Relaxed crystal structures

Ba2MgIrO6 (Fm-3m), relaxed in r2SCAN:
{"group": "Fm-3m", "cell": {"a": 8.085}, "sites": [["Ba", "8c", 0.25, 0.25, 0.25], ["Mg", "4a", 0, 0, 0], ["Ir", "4b", 0.5, 0.5, 0.5], ["O", "24e", 0.2601, 0, 0]]}

Ba2CrNbO6 (Fm-3m), relaxed in r2SCAN:
{"group": "Fm-3m", "cell": {"a": 8.05}, "sites": [["Ba", "8c", 0.25, 0.25, 0.25], ["Nb", "4a", 0, 0, 0], ["Cr", "4b", 0.5, 0.5, 0.5], ["O", "24e", 0.249, 0, 0]]}

Ba2ZrReO6 (Fm-3m), relaxed in PBE0:
{"group": "Fm-3m", "cell": {"a": 8.226}, "sites": [["Ba", "8c", 0.25, 0.25, 0.25], ["Zr", "4a", 0, 0, 0], ["Re", "4b", 0.5, 0.5, 0.5], ["O", "24e", 0.254, 0, 0]]}

Ba2MnWO6 (Fm-3m), relaxed in r2SCAN:
{"group": "Fm-3m", "cell": {"a": 8.206}, "sites": [["Ba", "8c", 0.25, 0.25, 0.25], ["Mn", "4a", 0, 0, 0], ["W", "4b", 0.5, 0.5, 0.5], ["O", "24e", 0.265, 0, 0]]}

Ba2CrVO6 (Fm-3m), relaxed in r2SCAN:
{"group": "Fm-3m", "cell": {"a": 7.867}, "sites": [["Ba", "8c", 0.25, 0.25, 0.25], ["V", "4a", 0, 0, 0], ["Cr", "4b", 0.5, 0.5, 0.5], ["O", "24e", 0.2432, 0, 0]]}
